Relaxed structures from a DFT study of randomly placed H atoms on N sites in W2N (I41/amd); 3.1 per 100 lattice sites, or 9% of the N sites

They can include metastable forms, forms that only their symmetry keeps from distorting, and reference structures, such as a clean host or a free molecule. Many lattices were held, and may come from another functional. Learned potentials proposed many of the starting structures, and made any amorphous part.

A periodic cell (6 H, 58 N and 128 W atoms), relaxed in PBEsol with the lattice free:
192
Lattice="-6.3336 -10.5549 -3.9827 10.5571 -6.3354 -3.9776 2.1123 -6.3194 11.9099" pbc="T T T"
W 2.117 -14.784 -6.14
W 4.226 -12.666 -5.958
W 4.218 -16.894 -5.875
N 4.215 -14.772 -5.907
W 6.338 -12.683 -4.106
W 6.343 -8.469 -4.106
N 2.117 -14.78 -4.031
N 6.333 -14.788 -3.984
W -2.11 -12.658 -4.013
W 2.119 -12.668 -3.989
N 2.118 -10.564 -4.043
N 6.335 -10.592 -3.998
N -2.109 -10.519 -4.041
W 0.003 -14.704 -3.826
W 4.225 -14.747 -3.801
W -4.214 -10.573 -3.814
W -0.002 -10.59 -3.835
W 4.223 -10.562 -3.803
W 8.443 -10.566 -3.791
W -0.013 -8.448 -2.173
W 4.221 -4.224 -2.19
W 4.228 -16.896 -2.12
W -4.17 -12.663 -2.08
W 4.213 -8.457 -2.133
W 8.446 -8.452 -2.096
W -4.22 -8.405 -2.124
N 6.338 -16.903 -2.032
N 2.107 -16.848 -2.036
H -2.102 -12.656 -2.011
W -0.001 -12.656 -2.04
W 4.169 -12.67 -2.038
N 6.327 -12.67 -1.98
W 8.48 -12.679 -2.027
H 2.102 -12.648 -1.983
N -2.113 -8.462 -1.951
N 2.09 -8.459 -1.992
N 6.325 -8.431 -1.996
W -2.122 -6.337 -1.989
N 2.11 -4.224 -1.957
N 6.327 -4.197 -1.954
W 6.34 -14.777 -1.873
W 2.108 -14.723 -1.924
W -2.11 -10.595 -1.937
W 2.103 -10.583 -1.931
W 6.326 -10.561 -1.879
W 2.108 -6.326 -1.901
W 6.339 -6.311 -1.864
W 4.22 -19.005 -0.191
W -0.004 -14.76 -0.222
W -4.2 -10.553 -0.168
W -0.004 -10.568 -0.192
W 4.223 -14.78 -0.147
W 4.205 -10.553 -0.135
W 8.454 -10.569 -0.144
N -0.022 -8.459 -0.058
W 4.187 -6.332 -0.136
W 8.454 -6.337 -0.145
N -0.007 -4.227 -0.059
N 4.226 -4.213 -0.091
W 0.009 -2.102 -0.1
N 0.004 -16.86 0.017
N 4.232 -16.894 -0.01
N -4.226 -12.673 0.019
W -2.123 -12.652 -0.028
W 2.116 -12.652 0.001
N 8.435 -8.464 0.002
N 4.198 -8.445 -0.036
W -0.003 -6.341 -0.007
W 2.112 -16.876 0.088
W 6.347 -16.841 0.09
N -0.012 -12.674 0.06
N 4.222 -12.672 0.066
W 6.34 -12.668 0.112
N 8.462 -12.7 0.086
W 2.092 -8.397 0.126
W 6.324 -8.435 0.112
W 10.551 -8.441 0.122
W 2.107 -4.223 0.15
W -2.118 -8.42 0.173
W 2.094 -18.966 1.848
W 2.116 -14.788 1.845
W 6.332 -10.546 1.849
W 10.558 -10.541 1.834
N 4.219 -18.985 1.909
W 6.341 -14.781 1.858
N 0 -14.742 1.894
W -2.105 -10.548 1.896
N -0.006 -10.54 1.912
W 2.095 -10.548 1.853
W 2.062 -6.338 1.918
W 6.33 -6.323 1.882
W 6.334 -19.008 1.973
W -2.113 -14.784 1.954
N 4.231 -14.76 1.958
N 8.453 -14.764 1.96
N 8.447 -10.558 1.964
N 4.211 -10.547 1.98
W -0.008 -8.411 2.048
H -0.006 -6.331 1.986
N 4.182 -6.288 1.967
W 0.003 -4.269 2.046
W 4.219 -4.174 2.021
N 0.032 -2.142 2.004
W 0.001 -16.859 2.12
W 4.235 -16.882 2.1
W -4.209 -12.663 2.13
W 4.22 -8.426 2.066
W 8.46 -8.441 2.096
W -0.018 -12.654 2.161
W 4.21 -12.65 2.164
W 8.451 -12.662 2.182
W 2.12 -16.873 3.842
W -2.104 -12.731 3.824
W 2.103 -12.655 3.802
W -2.097 -8.458 3.833
W 2.092 -8.437 3.813
W 6.31 -8.423 3.776
W 2.113 -4.221 3.783
W 6.346 -21.053 3.888
N 2.17 -18.988 3.946
H 6.371 -19.008 3.949
W 6.339 -16.929 3.889
W -2.109 -16.826 3.883
W 6.343 -12.653 3.852
W 10.554 -12.649 3.909
N 10.608 -10.544 3.938
W 4.29 -18.991 4.011
W -4.165 -14.761 4.027
H -2.104 -14.763 3.969
W -0.044 -14.77 4.014
N 2.075 -14.751 3.955
N 6.327 -14.803 3.98
N -2.11 -10.616 4.026
N 2.108 -10.534 3.971
N 6.342 -10.528 3.968
W 0.008 -6.34 3.989
N 2.124 -6.321 4.033
W 4.223 -14.779 4.066
W 8.447 -14.77 4.074
W 8.455 -10.55 4.082
W -0.009 -10.51 4.054
W 4.217 -10.522 4.099
W 4.231 -6.327 4.077
W 0.011 -16.861 5.756
W 4.225 -16.903 5.763
W 8.451 -16.945 5.796
W 4.231 -12.674 5.802
W 8.456 -12.671 5.825
W 0 -8.456 5.846
W 0.004 -12.662 5.942
N 2.116 -12.653 5.9
N -2.109 -12.633 5.903
N 6.349 -12.643 5.947
N 2.101 -8.425 5.921
W 4.22 -8.414 5.859
N 6.323 -8.407 5.863
N 2.11 -4.225 5.897
N -2.087 -16.882 5.991
N 2.116 -16.878 5.96
N 6.333 -16.879 6
W -2.104 -14.749 5.954
N 10.585 -12.654 6.016
W 2.118 -18.981 6.058
W 2.097 -14.771 6.075
W 6.331 -14.767 6.074
W 10.574 -14.762 6.084
W -2.102 -10.551 6.129
W 2.075 -10.543 6.085
W 6.334 -10.54 6.076
W 10.599 -10.549 6.058
W 2.131 -6.319 6.14
W 4.222 -14.764 7.813
W 4.229 -10.552 7.837
W 8.447 -10.539 7.831
N -4.204 -16.835 7.908
W 0 -14.711 7.853
H -0.036 -12.672 7.925
N 4.178 -12.652 7.89
N 8.453 -12.675 7.931
W 0.003 -10.586 7.874
W -2.104 -12.662 7.99
W 2.045 -12.661 7.994
W 6.332 -12.641 8.043
N 0.008 -8.467 7.968
W 2.123 -8.436 8.039
N 4.243 -8.397 7.986
W 6.337 -8.431 7.979
W 10.568 -12.66 8.104
W 2.114 -10.546 9.745
W 2.137 -6.308 9.779
N 0.009 -10.552 9.988
W 4.211 -8.438 10.084

A periodic cell (6 H, 58 N and 128 W atoms), relaxed in PBEsol with the lattice free:
192
Lattice="-8.4445 -4.2248 7.9392 -8.4454 4.2236 -7.9409 -0.0017 -12.6652 -7.9364" pbc="T T T"
W -8.448 -8.452 -13.891
N -8.459 -6.334 -13.837
W -6.312 -8.448 -12.062
W -10.546 -8.462 -12.029
W -4.228 -10.533 -11.878
N -6.338 -6.343 -11.905
W -12.664 -10.553 -11.783
N -6.346 -10.553 -11.833
W -8.443 -2.117 -11.764
W -8.451 -10.513 -11.731
W -8.443 -6.331 -11.723
W -12.662 -8.475 -10.068
W -8.448 0.011 -10.062
W -8.439 -8.449 -10.009
W -4.224 -8.421 -10.031
W -8.497 -4.227 -10.007
N -6.367 -4.231 -9.958
N -6.327 -8.459 -9.947
N -10.556 -8.411 -9.928
W -10.548 -6.283 -9.856
H -10.556 -4.222 -9.934
W -10.554 -10.556 -9.797
W -6.309 -6.332 -9.788
W -6.363 -10.561 -9.721
W -12.665 -10.56 -8.051
W -8.453 -2.103 -8.105
W -8.455 -10.595 -7.991
W -4.233 -10.569 -7.978
N -12.662 -8.443 -7.973
W -12.663 -6.34 -8.047
W -8.464 -6.32 -8.044
W -4.234 -6.287 -7.997
W -10.55 -4.23 -7.953
N -8.442 0.027 -7.955
W -8.442 2.146 -8.01
W -14.812 -12.686 -7.88
W -6.386 -12.674 -7.873
W -2.065 -12.687 -7.878
N -8.447 -8.466 -7.896
W -2.114 -8.453 -7.867
N -4.225 -8.405 -7.912
N -12.658 -4.207 -7.888
N -8.416 -4.204 -7.915
W -6.284 -4.215 -7.867
H -4.232 -4.203 -7.94
W -10.508 -12.673 -7.831
W -14.791 -8.438 -7.833
W -10.545 -8.437 -7.815
W -6.332 -8.435 -7.831
W -10.556 -0.005 -7.826
W -6.334 0.018 -7.795
W -14.783 -10.577 -6.083
W -10.562 -10.565 -6.08
W -6.339 -10.555 -6.084
W -2.103 -10.585 -6.141
W -14.781 -6.335 -6.103
W -10.56 -6.335 -6.083
W -6.338 -6.303 -6.091
W -2.118 -6.297 -6.143
W -6.332 -2.129 -6.087
W -10.555 2.116 -6.081
N -12.675 -10.586 -5.952
W -4.23 -4.223 -5.951
N -12.666 -2.13 -6.022
W -10.559 -2.115 -5.968
N -8.447 -2.128 -5.999
W -6.298 2.116 -6.019
W -12.674 -12.701 -5.894
W -8.442 -12.67 -5.947
W -4.209 -12.654 -5.856
N -4.208 -10.558 -5.87
N -8.441 -10.548 -5.883
W -12.664 -8.449 -5.869
N -12.674 -6.333 -5.933
N -8.451 -6.315 -5.93
N -4.221 -6.34 -5.885
N -4.225 -2.082 -5.93
W -8.457 -0.006 -5.853
N -8.419 2.101 -5.896
W -4.237 -8.46 -5.818
W -8.442 -8.435 -5.809
W -12.647 -4.231 -5.782
W -8.432 -4.217 -5.792
W -6.308 0.008 -4.162
W -10.597 -12.667 -4.137
W -6.328 -12.669 -4.116
W -14.79 -8.451 -4.129
W -10.553 -8.44 -4.131
W -6.312 -8.44 -4.1
W -14.792 -4.224 -4.085
W -6.334 -4.211 -4.09
W -2.099 -4.211 -4.095
W -10.547 -0.059 -4.087
N -10.556 -10.556 -3.961
N -6.335 -10.554 -3.972
N -2.106 -10.573 -4.031
W -2.113 -8.448 -3.992
N -14.775 -6.348 -3.993
N -10.551 -6.312 -3.965
N -6.319 -6.321 -3.977
N -2.118 -6.326 -4.037
W -10.552 -4.176 -4.035
H -10.54 -2.113 -3.971
N -6.363 -2.084 -3.977
N -10.548 2.06 -3.964
N -10.551 -14.767 -3.894
N -6.339 -14.774 -3.948
W -12.624 -2.121 -3.911
W -8.491 -2.105 -3.895
W -8.441 -14.78 -3.785
W -12.669 -10.584 -3.839
W -8.451 -10.562 -3.771
W -4.219 -10.553 -3.781
W -4.222 -6.365 -3.775
W -12.658 -6.326 -3.831
W -8.45 -6.327 -3.827
W -4.233 -2.098 -3.818
W -12.666 -4.205 -2.164
W -12.666 -0.014 -2.172
W -8.459 -12.656 -2.061
W -8.43 -8.437 -2.078
W -8.449 -4.194 -2.141
W -4.216 -4.176 -2.082
N -14.773 -0.017 -2.053
N -6.339 0.015 -2.052
W -4.226 -0.018 -2.126
N -2.113 0 -2.054
N -10.568 -12.692 -2.036
N -6.333 -12.689 -2.004
N -10.558 -8.458 -2.031
N -6.293 -8.453 -2
W -12.674 -8.447 -1.985
W -4.171 -8.443 -2.045
N -14.767 -4.22 -1.968
N -6.346 -4.208 -1.978
N -2.105 -4.25 -1.999
W -10.552 -2.098 -1.986
N -10.568 0.01 -1.992
W -8.453 -0.004 -1.992
W -6.357 -10.563 -1.859
W -2.097 -6.382 -1.932
W -14.764 -6.332 -1.872
W -10.565 -6.333 -1.86
W -6.36 -6.33 -1.867
N -10.566 -4.214 -1.925
W -14.786 -2.115 -1.861
W -6.344 -2.098 -1.851
W -2.112 -2.113 -1.869
W -10.543 -14.794 -1.787
W -6.32 -14.795 -1.835
W -10.578 -10.56 -1.846
W -4.225 -6.33 -0.19
W -8.438 -14.832 -0.065
W -8.432 -10.548 -0.1
W -12.677 -6.38 -0.082
W -8.444 -6.308 -0.109
W -8.456 -2.056 -0.064
W -4.225 -2.097 -0.119
N -12.652 -0.018 -0.078
N -8.488 -8.423 0.012
N -12.665 -4.245 -0.047
N -8.46 -4.161 -0.036
N -4.219 -4.227 0.027
W -12.683 -2.112 0.006
H -16.865 -0.024 -0.009
H -8.463 -0.013 -0.005
N -4.223 0.001 -0.043
N -8.446 -12.699 0.053
W -6.336 -8.454 0.093
W -10.609 -8.439 0.067
W -6.327 -4.238 0.128
W -10.566 -4.203 0.18
W -10.569 -6.335 1.843
W -6.331 -6.328 1.846
W -10.604 -2.097 1.926
W -6.334 -2.099 1.871
N -8.462 -10.565 2.009
N -8.453 -6.348 1.99
H -12.673 -2.1 1.986
N -8.479 -2.107 2.05
N -4.218 -2.121 1.987
W -8.432 -12.671 2.137
W -8.467 -8.451 2.112
W -12.671 -4.17 2.052
W -8.441 -4.224 2.064
W -4.204 -4.229 2.13
W -10.574 -4.212 3.778
W -6.353 -4.219 3.788
N -10.564 -6.31 3.955
N -6.315 -6.323 3.952
W -8.443 -6.355 4.093
W -8.441 -4.237 5.937

A periodic cell (6 H, 58 N and 128 W atoms), relaxed in PBEsol with the lattice free:
192
Lattice="-6.3308 -10.5556 -3.9559 12.6652 -4.2181 -0.0171 -2.131 -6.3392 11.9178" pbc="T T T"
W 4.23 -8.457 -2.171
W -0.004 -12.655 -2.108
W 4.213 -12.691 -2.125
W 0.007 -8.442 -2.108
N -2.107 -12.714 -2.002
N 2.098 -12.661 -2.014
N 6.333 -12.628 -2.035
W -4.221 -8.452 -1.972
N -2.109 -8.45 -2.024
N 2.126 -8.435 -2.007
W 6.342 -14.757 -1.826
W -2.121 -10.56 -1.845
W 2.093 -10.55 -1.797
W 6.354 -10.528 -1.826
W -2.09 -6.34 -1.788
W 8.421 -6.347 -0.177
W 4.209 -14.776 -0.11
W 0.009 -10.554 -0.066
W 4.223 -10.553 -0.134
W 8.449 -10.592 -0.063
W -4.216 -10.504 -0.057
N 4.23 -8.423 -0.064
W -0.007 -6.298 -0.058
W 0.019 -2.168 -0.087
W 4.238 -2.109 -0.143
W -0.012 -14.837 -0.049
N -0.005 -12.713 0.004
N 4.258 -12.661 -0.036
N -4.236 -12.636 0.027
N 8.464 -8.466 -0.015
H -4.204 -8.433 0.017
N -0.027 -8.42 -0.007
W 4.219 -6.312 0.003
H -0.004 -4.23 0.017
N 4.183 -4.203 -0.019
W 6.324 -4.22 -0.012
N 8.435 -4.237 0.043
W -6.333 -12.671 0.141
W -2.124 -12.671 0.112
W 2.1 -12.656 0.102
W 6.379 -12.645 0.069
W -2.153 -8.441 0.082
W 2.117 -8.419 0.115
W 6.337 -8.395 0.122
W -2.077 -4.22 0.076
W 2.069 -4.218 0.08
W 10.567 -4.201 0.115
N 0.007 -0.04 0.056
W -2.117 -14.759 1.833
W 6.335 -14.754 1.798
W -2.122 -10.555 1.84
W 6.333 -10.542 1.823
W 10.557 -6.347 1.838
W 2.101 -14.803 1.856
W 2.118 -10.537 1.859
W -2.109 -6.331 1.869
W 2.148 -6.317 1.917
W 6.327 -6.32 1.948
N 8.424 -6.308 1.929
W 2.119 -2.118 1.86
N 4.229 -14.773 1.995
N -0.009 -10.561 2.04
N 4.234 -10.507 1.953
N 8.452 -10.543 2.038
W -4.219 -8.444 2.012
W 4.229 -8.384 2.046
N 0.034 -6.331 2.047
H 4.264 -6.324 2.001
W -0.006 -4.22 1.996
N 0.001 -2.083 1.997
W 4.194 -16.887 2.102
N -0.01 -14.788 2.069
W -4.206 -12.68 2.129
W -0.043 -12.665 2.102
W 4.226 -12.669 2.076
N -4.23 -10.566 2.052
W -0.015 -8.451 2.092
W 8.432 -8.428 2.096
W 4.228 -4.276 2.082
W 8.449 -4.218 2.154
W 2.143 -12.664 3.79
W 2.105 -8.438 3.826
W 10.565 -8.437 3.831
W 2.12 -4.219 3.848
W 2.102 -16.888 3.868
N -6.353 -14.78 3.929
N -2.115 -14.767 3.936
N 6.324 -14.755 3.907
W -2.132 -12.664 3.88
W 6.319 -12.64 3.862
N -2.135 -10.546 3.944
N 6.322 -10.497 3.932
W -2.101 -8.444 3.85
W 6.331 -8.382 3.886
H 6.272 -6.33 3.938
N 10.513 -6.334 3.94
N 2.087 -14.77 3.97
W -6.352 -12.659 3.97
N 2.089 -10.553 3.972
N -2.135 -6.334 3.987
N 2.099 -6.323 4.024
W 4.198 -6.329 3.988
W 8.393 -6.331 4.031
W -4.237 -14.794 4.125
W 4.203 -14.779 4.1
W 4.212 -10.567 4.061
W -0.01 -10.542 4.135
W 8.423 -10.545 4.135
W -0.02 -6.322 4.132
W -0.009 -14.808 4.171
W -4.241 -10.584 4.16
W 4.216 -12.64 5.779
W -0.003 -8.445 5.838
W 4.223 -8.412 5.761
W 8.434 -8.427 5.808
W -0.007 -4.21 5.787
W -4.238 -16.904 5.851
W -0.02 -16.894 5.915
W 4.259 -16.895 5.883
W -4.287 -12.672 5.905
W 0.006 -12.677 5.891
N 2.113 -12.669 5.894
W 8.425 -12.636 5.854
N 2.128 -8.445 5.948
N -2.128 -16.942 5.966
N 2.139 -16.906 5.982
W -2.132 -14.772 6.047
W 6.313 -14.827 6.016
W -6.356 -14.737 6.031
H -6.352 -12.679 5.959
N -2.158 -12.681 5.999
N 6.313 -12.707 5.967
W 6.318 -10.569 6.038
N 6.323 -8.455 6.004
N -2.116 -8.446 5.965
N 10.552 -8.437 5.953
W 6.332 -6.339 5.969
N 2.107 -4.236 5.97
W 2.101 -19.013 6.07
W 2.084 -14.797 6.079
W -2.106 -10.572 6.054
W 2.088 -10.554 6.085
W -2.152 -6.336 6.098
W 2.094 -6.339 6.13
W -0.035 -19.023 7.798
W 4.196 -19.009 7.776
W -4.247 -14.785 7.783
W -0.018 -14.778 7.807
W 4.223 -14.794 7.815
W -4.271 -10.566 7.773
W -0.009 -10.559 7.791
W 8.423 -10.549 7.821
W -0.003 -6.347 7.83
W 4.2 -6.321 7.829
W 6.323 -16.89 7.937
N 4.216 -12.682 7.887
W 4.215 -10.559 7.921
N -0.02 -8.465 7.946
N 4.218 -8.44 7.873
N 8.413 -8.438 7.918
N -4.247 -16.876 7.962
N -0.032 -16.904 8.03
N 4.207 -16.925 7.984
N -4.236 -12.67 8.013
N -0.019 -12.669 8.005
W 2.089 -12.664 8.018
N 8.424 -12.679 7.966
W -6.356 -16.894 8.084
W -2.135 -16.906 8.079
W 2.079 -16.892 8.076
W -2.125 -12.685 8.094
W 6.318 -12.688 8.087
W -2.134 -8.454 8.08
W 2.1 -8.466 8.068
W 6.313 -8.473 8.114
W 10.533 -8.444 8.072
W 6.308 -14.806 9.794
W 2.156 -10.573 9.812
N 4.196 -14.736 9.92
N -4.243 -10.59 9.882
W -2.128 -10.582 9.929
N 0.027 -10.571 9.897
H 4.195 -10.584 9.919
W 6.27 -10.576 9.851
N 8.392 -10.586 9.934
W -2.13 -6.365 9.854
N -0.023 -6.314 9.922
W 4.196 -12.616 9.989
W 4.192 -8.506 9.983
W -0.066 -12.665 10.106
W 8.449 -12.679 10.071
W -0.035 -8.453 10.058
